Relaxed structures: amorphous C58H42 at 1.624 g/cm³

A learned potential made each cell by melting and quenching, and DFT then relaxed it at 0 K.

A cell of the glass, at a fixed density (C83H60), relaxed in r2SCAN+rVV10:
143
Lattice="10.2636 0 0 0 10.2636 0 0 0 10.2636" pbc="T T T"
C 4.637 9.606 0.036
C 9.853 6.891 0.064
C 0.103 8.199 0.142
H 5.779 7.775 0.258
C 8.534 4.355 0.35
H 2.759 4.975 0.374
H 4.415 1.423 0.516
C 10.03 4.445 0.489
H 1.617 0.329 0.575
C 4.896 8.271 0.641
C 7.976 1.802 0.712
C 0.25 5.861 0.769
H 8.989 1.448 0.872
C 4.474 0.467 1.047
H 2.671 2.732 1.032
C 7.786 3.281 1.078
H 6.723 3.528 1.059
C 1.081 8.514 1.106
H 6.783 6.412 1.152
H 7.315 1.211 1.346
H 0.472 2.102 1.311
H 0.087 3.853 1.348
C 1.215 9.957 1.363
H 7.06 9.105 1.503
C 1.3 6.174 1.619
C 4.26 7.576 1.588
H 3.575 0.376 1.654
H 5.319 0.511 1.737
C 1.752 7.51 1.777
C 6.165 5.938 1.891
H 8.702 9.654 1.889
H 4.681 3.863 1.986
H 8.285 7.94 1.994
C 2.823 2.784 2.103
H 8.085 3.389 2.135
H 1.807 5.385 2.174
C 4.912 6.372 2.158
C 7.915 8.95 2.163
C 0.645 0.316 2.392
C 0.537 1.813 2.359
H 6.623 5.191 2.529
C 3.032 7.921 2.473
C 3.973 3.351 2.627
H 2.982 8.992 2.677
H 9.901 2.153 2.881
C 1.775 2.398 2.939
H 0.245 10.041 3.249
C 4.205 6.051 3.345
H 7.656 1.061 3.579
C 7.486 9.145 3.627
C 3.385 7.131 3.681
H 10.222 7.649 3.708
C 6.959 0.261 3.834
H 8.646 6.88 3.758
H 6.712 8.388 3.83
C 4.173 3.267 4.002
C 1.932 2.435 4.321
C 9.316 7.538 4.315
H 4.982 8.952 4.311
C 5.777 0.619 4.398
H 9.156 4.617 4.412
H 5.63 1.676 4.555
C 4.718 5.525 4.551
C 8.64 8.842 4.578
C 4.774 9.932 4.731
C 3.249 2.557 4.796
C 4.902 4.177 4.86
H 7.58 5.305 4.864
H 7.835 3.564 4.954
C 3.535 7.448 5.029
H 10.221 1.892 5.076
C 8.317 4.537 5.113
C 0.809 2.553 5.229
H 9.584 7.03 5.241
H 1.799 5.157 5.5
C 2.905 8.653 5.548
C 3.622 9.912 5.516
H 8.098 0.231 5.627
C 4.463 6.474 5.579
H 0.977 7.827 5.634
C 8.873 9.725 5.584
C 1.573 8.702 5.825
C 3.691 1.998 6.035
C 0.685 3.493 6.207
C 5.126 3.84 6.194
C 3.067 0.702 6.31
H 9.086 2.627 6.534
C 1.681 4.627 6.458
C 0.977 9.799 6.505
H 2.669 4.202 6.645
C 8.773 4.671 6.566
H 5.098 8.948 6.629
C 9.868 10.027 6.577
C 4.78 2.541 6.67
H 9.283 5.626 6.716
C 5.126 6.199 6.81
C 1.869 0.565 7.001
C 9.646 3.47 6.962
C 5.427 4.839 7.126
H 1.267 6.658 7.113
H 7.896 4.686 7.201
C 5.803 8.533 7.319
H 6.814 0.103 7.481
H 8.386 1.007 7.511
C 1.389 5.675 7.572
C 5.761 7.171 7.618
C 9.327 0.52 7.775
C 6.806 9.333 7.793
C 1.397 1.551 7.942
C 5.312 2.124 7.92
H 0.433 5.471 8.057
H 3.385 6.18 8.232
H 5.103 1.124 8.286
H 3.244 2.521 8.298
C 10.242 1.555 8.435
C 6.01 4.424 8.371
H 3.749 8.972 8.414
C 2.185 2.518 8.477
C 9.726 2.991 8.463
C 6.66 6.712 8.582
C 7.877 8.824 8.55
C 5.943 3.037 8.71
C 2.442 5.86 8.674
C 9.068 9.591 8.693
H 8.689 2.979 8.804
H 3.142 0.249 9.04
C 7.782 7.479 8.975
C 6.731 5.396 9.07
C 1.702 3.577 9.312
H 2.108 6.698 9.294
C 3.475 9.517 9.319
H 3.716 4.229 9.395
H 0.71 9.885 9.382
H 0.041 1.298 9.502
C 0.358 3.723 9.496
C 10.111 9.243 9.481
C 2.726 4.638 9.605
C 8.662 6.591 9.649
H 6.272 2.737 9.687
H 5.536 9.852 9.724
C 7.979 5.312 9.821
H 2.642 8.972 9.759
H 7.718 1.578 9.94

A cell of the glass, at a fixed density (C83H60), relaxed in r2SCAN+rVV10:
143
Lattice="10.2636 0 0 0 10.2636 0 0 0 10.2636" pbc="T T T"
H 4.772 9.28 0.037
C 8.485 9.311 0.007
H 10.229 5.383 0.055
H 6.374 7.772 0.091
H 2.863 0.286 0.25
H 6.415 3.209 0.275
H 4.576 6.605 0.5
C 0.875 8.578 0.501
H 4.942 1.479 0.586
H 1.914 8.302 0.626
H 8.886 10.122 0.616
H 8.418 8.443 0.663
H 8.046 6.342 0.775
C 2.898 1.146 0.906
H 0.727 9.567 0.944
C 0.55 2.066 0.96
C 3.727 4.191 1.047
H 2.404 5.895 1.027
C 4.046 1.808 1.099
H 0.259 7.893 1.103
H 9.018 3.186 1.168
H 6.555 1.027 1.269
C 1.699 1.567 1.627
C 2.989 5.219 1.649
C 9.878 2.775 1.682
C 4.041 3.096 1.85
H 3.695 7.345 2.017
H 8.075 1.373 2.059
C 6.997 1.477 2.155
H 6.752 2.54 2.21
H 8.897 5.078 2.267
H 5.135 6.675 2.474
C 3.46 8.255 2.526
C 5.941 7.343 2.726
C 5.776 8.741 2.805
C 4.412 9.209 2.769
C 1.715 1.509 3.019
C 2.848 5.259 3.022
C 9.958 2.892 3.076
C 8.285 4.639 3.061
C 7.08 6.751 3.149
C 2.238 8.332 3.149
C 6.812 9.562 3.241
C 4.042 0.188 3.329
C 4.121 3.262 3.29
C 6.525 0.737 3.411
C 7.163 5.314 3.377
C 1.427 7.223 3.533
C 8.085 9.022 3.516
C 1.738 5.928 3.631
C 8.156 7.593 3.558
C 1.659 9.506 3.581
C 2.56 0.456 3.744
H 9.136 0.644 3.721
C 5.065 1.042 3.673
C 0.699 2.15 3.727
C 9.246 9.833 3.747
C 9.007 3.651 3.82
C 0.228 9.216 3.82
C 3.62 4.447 3.874
C 0.188 7.798 3.917
H 6.394 4.873 4.01
C 9.348 7.03 3.965
C 4.815 2.352 4.105
H 9.465 5.973 4.085
H 7.106 1.153 4.245
H 1.093 5.282 4.227
H 5.378 2.763 4.947
H 4.341 8.551 5.016
C 0.701 2.131 5.135
C 9.202 3.833 5.231
C 3.69 4.931 5.239
H 3.477 6.002 5.239
C 2.53 0.544 5.268
H 6.423 8.341 5.389
H 7.608 5.147 5.482
C 1.534 1.264 5.847
C 0.028 3.138 5.834
H 2.967 7.965 5.936
C 8.457 4.737 6.003
C 3.816 8.654 5.966
H 6.119 0.475 6.103
H 7.884 0.542 6.196
H 5.827 6.114 6.174
C 6.981 7.855 6.176
C 3.359 10.046 6.202
H 0.908 8.671 6.369
C 3.909 4.467 6.504
H 1.205 6.931 6.485
C 6.643 6.659 6.637
H 7.841 8.39 6.562
H 4.085 3.419 6.739
C 6.96 0.623 6.786
H 4.489 8.354 6.765
H 1.369 1.161 6.912
H 6.764 2.834 6.923
H 1.777 3.186 6.943
C 0.772 3.582 6.944
H 9.909 7.599 6.951
C 0.722 7.78 6.98
H 4.287 6.446 7.181
C 8.541 5.213 7.33
C 3.631 0.427 7.37
H 3.433 1.498 7.371
C 6.878 1.919 7.506
H 6.947 10.066 7.505
C 3.906 5.509 7.563
C 7.445 6.048 7.717
C 0.575 4.475 7.952
C 9.597 5.069 8.291
C 1.237 7.963 8.381
H 8.812 8.258 8.438
H 9.373 9.902 8.383
C 2.708 5.867 8.501
C 4.222 0.011 8.605
C 1.818 4.699 8.705
C 2.52 7.322 8.704
H 6.034 8.034 8.664
C 6.975 1.999 8.833
H 6.625 4.084 9.015
C 7.24 6.39 9.043
C 9.329 9.017 9.034
H 4.747 0.842 9.065
C 4.08 5.464 9.062
H 0.155 2.64 9.178
C 3.67 7.828 9.234
H 0.958 1.064 9.336
C 2.515 3.709 9.277
C 0.464 8.527 9.338
H 7.111 1.07 9.383
H 2.206 2.684 9.362
C 6.1 7.261 9.432
C 4.183 9.168 9.386
H 4.606 3.385 9.524
C 6.993 3.255 9.612
C 9.418 5.528 9.608
H 9.519 1.277 9.745
C 4.656 6.731 9.678
C 0.236 1.748 9.793
C 3.854 4.13 9.791
H 8.015 3.499 9.903
C 8.224 6.076 10.002
H 7.467 9.575 9.984

A cell of the glass, at a fixed density (C83H60), relaxed in r2SCAN+rVV10:
143
Lattice="10.2636 0 0 0 10.2636 0 0 0 10.2636" pbc="T T T"
C 2.046 9.612 0.018
H 6.231 5.375 0.057
H 1.578 7.025 0.093
H 6.793 7.049 0.09
C 0.688 9.376 0.159
H 2.041 2.339 0.296
C 7.095 6.01 0.261
C 8.348 10.211 0.323
H 1.154 4.654 0.366
C 6.928 0.215 0.622
H 6.769 1.255 0.944
C 4.194 10.157 0.977
C 2.818 9.847 1.142
H 10.117 5.618 1.297
H 7.311 5.88 1.323
C 9.229 0.239 1.356
H 7.789 2.668 1.392
H 4.691 3.756 1.362
H 9.728 7.328 1.405
C 0.183 9.845 1.407
H 9.498 2.875 1.688
C 6.439 9.563 1.746
H 3.579 5.774 1.777
C 5.082 9.474 1.912
H 5.192 6.427 1.966
C 10.157 6.486 1.951
C 8.568 2.492 2.14
H 0.946 6.718 2.147
H 7.266 7.643 2.059
C 5.041 4.295 2.241
H 1.202 4.214 2.314
C 4.498 5.68 2.364
C 2.291 9.466 2.433
C 8.869 1.06 2.462
C 7.304 8.636 2.53
H 8.354 8.902 2.545
C 0.912 9.766 2.623
H 6.046 2.583 2.671
H 2.708 3.489 2.875
H 8.368 3.099 3.017
C 5.879 3.593 3.031
C 4.527 8.758 3.041
H 8.348 6.031 3.063
C 1.806 4.018 3.197
C 9.408 6.226 3.235
C 3.161 8.808 3.317
H 4.278 5.965 3.392
H 2.128 4.983 3.603
C 9.233 0.589 3.72
H 6.769 1.328 3.671
H 0.745 2.26 3.763
H 9.806 5.359 3.762
H 9.486 7.09 3.892
C 6.785 8.479 3.921
C 0.225 10.114 3.856
H 4.159 0.573 3.952
H 6.434 6.069 4.078
C 5.414 8.344 4.095
C 1.052 3.202 4.223
C 6.549 3.938 4.278
H 1.666 7.775 4.439
H 0.122 3.703 4.52
C 2.583 8.338 4.625
C 7.018 1.535 4.709
C 6.346 5.29 4.831
C 8.468 1.01 4.896
H 5.138 2.297 4.855
H 8.678 8.697 4.897
C 4.367 0.532 5.012
C 7.163 2.988 5.03
C 7.634 8.44 5.023
H 2.773 2.321 5.106
C 0.955 10.259 5.101
H 1.055 5.892 5.158
H 5.336 5.351 5.255
C 4.936 7.858 5.346
C 2.215 9.677 5.263
C 5.481 1.416 5.419
C 1.919 2.915 5.433
C 3.562 7.583 5.549
H 7.045 5.508 5.635
H 8.955 6.435 5.683
C 3.427 0.052 5.841
H 2.33 3.857 5.828
C 9.169 1.259 6.014
C 0.799 6.341 6.109
C 0.373 0.928 6.192
C 7.188 8.097 6.284
C 5.851 7.633 6.414
C 7.484 3.113 6.503
H 10.082 3.86 6.536
C 9.646 6.494 6.518
C 1.196 2.218 6.581
C 3.186 6.814 6.66
C 5.349 1.89 6.839
H 7.913 4.087 6.752
C 1.745 6.726 6.984
H 0.392 0.32 7.112
C 8.454 1.982 7.109
C 6.167 2.932 7.209
H 9.397 5.637 7.171
C 3.643 0.063 7.308
H 1.952 1.91 7.309
C 0.293 3.231 7.297
C 9.4 7.704 7.37
C 8.131 8.272 7.408
C 5.448 6.84 7.509
H 7.8 1.266 7.623
C 4.186 6.295 7.583
H 4.009 9.346 7.657
H 2.663 0.167 7.784
C 4.491 1.24 7.755
H 5.816 9.524 7.766
H 0.917 3.892 7.902
C 9.455 2.564 8.103
H 6.186 6.62 8.27
C 1.347 7.293 8.26
C 0.14 8.022 8.339
C 5.877 3.717 8.415
H 6.437 4.644 8.368
C 7.768 9.087 8.502
C 3.789 5.225 8.562
H 8.064 5.547 8.632
C 6.467 9.644 8.611
H 9.865 1.767 8.74
C 4.426 3.977 8.73
H 8.952 3.265 8.77
C 4.297 1.535 9.14
H 6.276 3.152 9.291
C 2.637 5.468 9.333
H 2.514 9.572 9.314
C 3.762 2.896 9.38
C 2.17 6.897 9.449
C 10.057 8.928 9.406
C 8.72 9.372 9.52
H 3.065 7.523 9.585
C 8.304 5.629 9.695
C 6.032 10.242 9.741
H 9.1 6.366 9.775
H 8.704 4.666 10.02
C 4.677 0.473 10.053
C 2.562 3.147 10.051
C 2.052 4.441 10.066

A cell of the glass, at a fixed density (C82H60), relaxed in r2SCAN+rVV10:
142
Lattice="10.2246 0 0 0 10.2246 0 0 0 10.2246" pbc="T T T"
C 2.654 5.102 0.025
H 4.667 1.504 0.139
H 9.085 5.13 0.075
C 3.615 1.212 0.176
C 3.897 4.463 0.215
H 6.862 9.666 0.312
H 1.445 9.786 0.287
C 8.721 2.648 0.396
H 9.342 10.158 0.412
H 3.543 0.167 0.471
C 9.977 2.296 0.763
C 6.447 3.541 0.841
C 1.04 6.864 0.841
C 5.481 8.046 0.807
C 9.665 9.206 0.838
H 3.095 1.851 0.889
C 6.663 8.824 0.945
C 1.904 5.659 1.059
C 0.924 9.322 1.143
C 7.679 2.966 1.347
C 1.536 7.991 1.395
C 4.275 4.248 1.589
H 8.065 0.686 1.801
H 7.357 5.495 1.776
C 5.568 3.791 1.875
H 4.982 6.258 1.895
C 7.476 8.398 1.939
H 2.463 7.951 1.962
H 1.093 9.991 1.994
C 5.343 7.265 2.069
H 1.228 1.983 2.206
C 0.177 2.255 2.178
C 8.843 9.036 2.178
H 6.012 0.452 2.41
C 2.217 5.29 2.392
H 0.125 3.285 2.58
C 3.353 4.551 2.614
C 8.594 0.258 2.655
C 7.544 2.826 2.703
C 6.74 7.307 2.722
H 4.614 7.757 2.728
C 7.428 5.93 2.776
H 4.019 10.036 2.78
H 9.424 8.439 2.893
H 8.495 6.079 2.958
C 9.56 1.389 3.135
H 3.971 2.145 3.166
C 6.321 3.574 3.151
H 2.358 1.479 3.259
H 0.306 5.59 3.341
C 6.262 0.439 3.466
H 3.596 4.271 3.632
C 1.373 5.705 3.554
C 8.291 2.083 3.738
H 6.584 7.68 3.736
C 3.9 0.136 3.823
C 7.681 0.577 3.843
C 3.311 1.527 3.78
C 6.866 4.901 3.842
H 1.522 6.754 3.827
H 10.178 0.982 3.94
H 5.756 3.036 3.919
H 4.907 5.877 4.102
H 1.97 9.44 4.156
C 5.283 0.314 4.363
H 1.628 5.097 4.419
H 3.333 8.333 4.385
C 2.998 9.364 4.531
H 1.029 2.258 4.582
C 5.714 5.45 4.699
H 7.337 8.991 4.679
C 7.991 4.503 4.801
H 7.645 7.25 4.816
C 8.205 2.986 5.037
C 3.046 2.169 5.101
C 7.824 9.876 5.11
C 1.769 2.526 5.314
H 5.293 4.644 5.306
C 8.517 6.927 5.341
H 6.075 6.202 5.385
H 7.262 2.648 5.509
C 8.701 5.494 5.476
H 2.972 9.554 5.601
C 9.123 9.36 5.687
C 5.617 0.563 5.769
C 9.369 7.902 5.817
H 6.132 8.122 5.809
C 9.322 2.664 5.962
C 6.859 0.034 6.217
C 3.928 2.432 6.213
C 9.89 5.107 6.194
H 4.406 7.997 6.174
C 9.916 0.038 6.336
C 1.346 3.433 6.315
C 10.197 3.757 6.269
C 9.801 1.471 6.49
C 0.347 7.45 6.526
C 4.941 1.541 6.574
C 0.628 6.051 6.617
C 5.403 8.028 6.605
H 1.728 0.187 6.889
C 2.287 4.223 6.969
C 3.581 3.603 7.098
H 5.564 7.036 7.057
C 1.188 8.361 7.133
H 0.317 1.736 7.242
C 1.892 5.612 7.157
C 0.857 9.8 7.165
H 3.411 9.766 7.444
H 5.537 3.606 7.517
H 5.373 1.654 7.564
C 6.846 9.757 7.575
C 2.737 6.58 7.698
C 5.671 9.006 7.737
H 7.206 3.727 7.761
C 2.39 7.936 7.766
C 4.616 3.938 7.964
H 3.724 6.285 8.033
H 8.664 7.845 8.071
C 3.392 8.895 8.105
H 8.809 0.102 8.18
H 0.674 10.086 8.218
H 9.203 2.734 8.525
C 7.96 9.792 8.593
H 8.927 5.861 8.709
C 7.252 3.459 8.812
C 4.614 8.69 8.752
C 8.344 8.338 8.992
C 8.41 2.906 9.24
H 0.197 5.034 9.176
H 2.335 5.314 9.249
H 7.417 7.814 9.261
H 7.674 0.199 9.437
H 3.177 1.341 9.409
C 4.833 4.156 9.358
C 9.624 5.691 9.527
C 6.165 3.768 9.719
C 4.6 8.003 9.993
C 9.412 8.12 10.046
H 0.501 2.125 10.215
C 10.101 6.953 10.164
H 3.666 7.472 10.183

A cell of the glass, at a fixed density (C83H60), relaxed in r2SCAN+rVV10:
143
Lattice="10.2636 0 0 0 10.2636 0 0 0 10.2636" pbc="T T T"
H 8.206 8.184 0.03
H 7.874 5.811 0.104
C 4.928 7.221 0.122
C 1.65 8.388 0.107
C 1.331 9.913 0.15
H 4.875 8.303 0.267
C 2.098 2.444 0.431
C 10.085 9.926 0.369
C 5.332 1.851 0.726
H 2.135 3.482 0.719
H 3.084 6.152 0.71
H 9.742 0.585 0.854
H 1.863 0.015 1.035
H 9.843 3.54 1.026
C 0.639 7.767 0.994
H 2.621 1.739 1.055
H 5.305 6.81 1.072
H 5.879 2.684 1.161
H 1.153 5.702 1.226
C 9.886 8.73 1.241
C 4.806 0.93 1.515
C 0.452 6.486 1.489
H 4.543 4.931 1.965
C 10.089 3.677 2.089
H 3.174 3.833 2.149
H 0.852 4.04 2.105
C 8.877 8.496 2.129
C 4.299 0.066 2.29
C 9.58 6.151 2.286
H 8.137 9.271 2.305
H 9.394 1.582 2.361
H 7.405 2.657 2.572
C 9.237 4.798 2.621
C 10.146 2.296 2.683
C 3.856 4.478 2.688
C 8.695 7.209 2.684
H 2.744 6.309 2.788
H 6.181 8.465 3.115
H 1.208 0.755 3.282
C 0.993 1.822 3.331
H 4.464 3.838 3.338
C 8.086 4.554 3.342
H 1.654 9.229 3.281
C 7.538 3.164 3.533
C 3.161 5.577 3.495
H 5.085 6.356 3.49
C 4.185 9.775 3.508
C 7.599 6.944 3.552
H 2.983 2.439 3.842
C 2.147 8.437 3.842
C 1.931 2.679 3.923
C 7.35 5.633 3.873
H 6.56 3.201 4.023
C 6.736 8.103 3.993
C 3.501 8.589 4.006
H 8.2 2.527 4.126
C 4.3 6.264 4.245
H 7.421 8.922 4.249
H 4.622 1.401 4.339
H 10.129 10.025 4.301
C 2.032 5.174 4.405
H 5.971 0.289 4.499
H 6.529 5.39 4.53
C 4.879 0.363 4.555
C 1.486 3.879 4.559
C 1.248 7.577 4.569
C 4.264 7.64 4.934
H 4.67 5.555 4.993
C 1.287 6.215 4.969
C 9.849 9.372 5.118
C 5.776 7.922 5.176
C 0.133 8.15 5.278
C 0.389 3.709 5.474
H 4.55 0.121 5.564
H 0 2.7 5.553
H 7.796 4.115 5.696
H 6.133 7.097 5.806
H 5.845 8.798 5.821
H 5.449 2.072 5.857
H 5.063 4.147 5.94
H 8.542 0.523 5.972
H 7.544 1.808 6.039
H 3.126 2.143 5.956
C 0.256 5.998 5.978
C 10.169 4.68 6.319
C 9.899 7.218 6.289
C 9.211 9.992 6.293
H 1.124 0.089 6.442
H 2.643 7.372 6.45
C 3.682 7.673 6.358
H 3.017 4.362 6.502
C 7.818 3.806 6.739
H 0.134 1.47 6.82
H 3.763 8.693 6.753
H 7.391 9.023 6.763
C 5.678 2.383 6.877
C 7.246 2.409 6.906
C 0.2 0.39 6.957
C 2.951 2.337 7.019
C 4.993 3.777 6.973
H 4.278 7.025 7.001
H 1.874 2.305 7.139
C 8.854 7.588 7.188
C 8.403 9.028 7.175
C 3.487 3.751 7.29
C 9.193 4.27 7.394
C 7.1 4.701 7.637
C 5.076 1.276 7.701
C 3.641 1.288 7.827
C 5.777 4.728 7.806
C 8.097 6.773 8.012
C 7.812 1.752 8.116
C 5.908 0.272 8.178
C 9.767 3.246 8.345
C 8.289 5.311 8.285
C 0.333 0.105 8.383
C 7.277 0.497 8.422
C 2.987 4.537 8.515
H 5.471 9.583 8.465
C 2.983 0.495 8.719
C 5.164 5.633 8.687
C 8.223 9.578 8.658
C 8.923 2.224 8.773
C 0.823 3.272 8.841
C 1.615 4.455 8.799
C 7.024 7.337 8.847
H 3.167 8.426 8.945
H 1.104 5.403 8.997
C 3.812 5.549 9.034
C 1.545 0.564 9.184
C 9.612 9.896 9.175
C 5.834 6.757 9.257
H 3.613 10.181 9.388
C 1.427 2.107 9.587
C 7.502 8.56 9.556
H 9.199 1.743 9.699
C 2.676 7.824 9.703
C 8.434 5.078 9.791
H 5.202 1.86 9.915
H 8.076 4.089 10.081
H 9.481 5.17 10.068
C 3.5 6.616 10.077
H 6.715 9.059 10.126
